Relaxed structures: BaB2PbO6

Biaxial strain was applied to BaB2PbO6 in the (10-10) plane. Positive strain is tensile. Indices refer to the conventional cell of the ordered crystal (R-3). The atoms and the rest of the lattice relaxed, so that the only stress is the imposed one.

BaB2PbO6 (R-3), +1% biaxial strain in the (10-10) plane, relaxed in r2SCAN:
{"group": "P-1", "cell": {"a": 5.086, "b": 5.095, "c": 6.795, "alpha": 90.83, "beta": 111.75, "gamma": 119.07}, "sites": [["B", "2i", 0.4636, 0.2304, 0.6977], ["Ba", "1a", 0, 0, 0], ["O", "2i", 0.2237, 0.2778, 0.7081], ["O", "2i", 0.2427, 0.5225, 0.29], ["O", "2i", 0.4296, 0.9466, 0.7108], ["Pb", "1g", 0, 0.5, 0.5]]}

BaB2PbO6 (R-3), +1% biaxial strain in the (10-10) plane, relaxed in PBEsol:
{"group": "P-1", "cell": {"a": 5.078, "b": 5.087, "c": 6.774, "alpha": 90.85, "beta": 111.77, "gamma": 119.06}, "sites": [["B", "2i", 0.4639, 0.2305, 0.6982], ["Ba", "1a", 0, 0, 0], ["O", "2i", 0.2192, 0.2716, 0.7091], ["O", "2i", 0.2433, 0.5171, 0.289], ["O", "2i", 0.4366, 0.9481, 0.7117], ["Pb", "1g", 0, 0.5, 0.5]]}

BaB2PbO6 (R-3), +2% biaxial strain in the (10-10) plane, relaxed in r2SCAN:
{"group": "P-1", "cell": {"a": 5.065, "b": 5.08, "c": 6.846, "alpha": 91.6, "beta": 111.3, "gamma": 118.15}, "sites": [["B", "2i", 0.4619, 0.2283, 0.6967], ["Ba", "1a", 0, 0, 0], ["O", "2i", 0.2189, 0.2753, 0.7056], ["O", "2i", 0.247, 0.5261, 0.2906], ["O", "2i", 0.4295, 0.945, 0.7106], ["Pb", "1g", 0, 0.5, 0.5]]}

BaB2PbO6 (R-3), +2% biaxial strain in the (10-10) plane, relaxed in PBEsol:
{"group": "P-1", "cell": {"a": 5.055, "b": 5.072, "c": 6.824, "alpha": 91.63, "beta": 111.31, "gamma": 118.14}, "sites": [["B", "2i", 0.4623, 0.2284, 0.6973], ["Ba", "1a", 0, 0, 0], ["O", "2i", 0.2147, 0.2694, 0.7067], ["O", "2i", 0.2475, 0.5208, 0.2894], ["O", "2i", 0.4364, 0.9463, 0.7117], ["Pb", "1g", 0, 0.5, 0.5]]}

BaB2PbO6 (R-3), +3% biaxial strain in the (10-10) plane, relaxed in r2SCAN:
{"group": "P-1", "cell": {"a": 5.046, "b": 5.065, "c": 6.899, "alpha": 92.31, "beta": 110.9, "gamma": 117.25}, "sites": [["B", "2i", 0.4607, 0.2264, 0.6957], ["Ba", "1a", 0, 0, 0], ["O", "2i", 0.2149, 0.2732, 0.7031], ["O", "2i", 0.2507, 0.5294, 0.291], ["O", "2i", 0.4296, 0.9435, 0.7104], ["Pb", "1g", 0, 0.5, 0.5]]}

BaB2PbO6 (R-3), +3% biaxial strain in the (10-10) plane, relaxed in PBEsol:
{"group": "P-1", "cell": {"a": 5.036, "b": 5.057, "c": 6.876, "alpha": 92.36, "beta": 110.9, "gamma": 117.23}, "sites": [["B", "2i", 0.4612, 0.2267, 0.6965], ["Ba", "1a", 0, 0, 0], ["O", "2i", 0.2109, 0.2676, 0.7044], ["O", "2i", 0.251, 0.524, 0.2896], ["O", "2i", 0.4364, 0.9448, 0.7115], ["Pb", "1g", 0, 0.5, 0.5]]}

BaB2PbO6 (R-3), +3% biaxial strain in the (10-10) plane, other dimensions held, relaxed in r2SCAN:
{"group": "P-1", "cell": {"a": 5.15, "b": 5.15, "c": 6.911, "alpha": 68.47, "beta": 68.47, "gamma": 61.48}, "sites": [["B", "2i", 0.2289, 0.2309, 0.3052], ["Ba", "1a", 0, 0, 0], ["O", "2i", 0.0538, 0.7204, 0.7071], ["O", "2i", 0.2787, 0.4781, 0.2947], ["O", "2i", 0.471, 0.9533, 0.2918], ["Pb", "1h", 0.5, 0.5, 0.5]]}

BaB2PbO6 (R-3), +3% biaxial strain in the (10-10) plane, other dimensions held, relaxed in PBEsol:
{"group": "P-1", "cell": {"a": 5.142, "b": 5.142, "c": 6.889, "alpha": 68.43, "beta": 68.43, "gamma": 61.48}, "sites": [["B", "2i", 0.2293, 0.2311, 0.3043], ["Ba", "1a", 0, 0, 0], ["O", "2i", 0.0521, 0.7266, 0.7083], ["O", "2i", 0.2728, 0.4835, 0.2932], ["O", "2i", 0.4767, 0.955, 0.2904], ["Pb", "1h", 0.5, 0.5, 0.5]]}
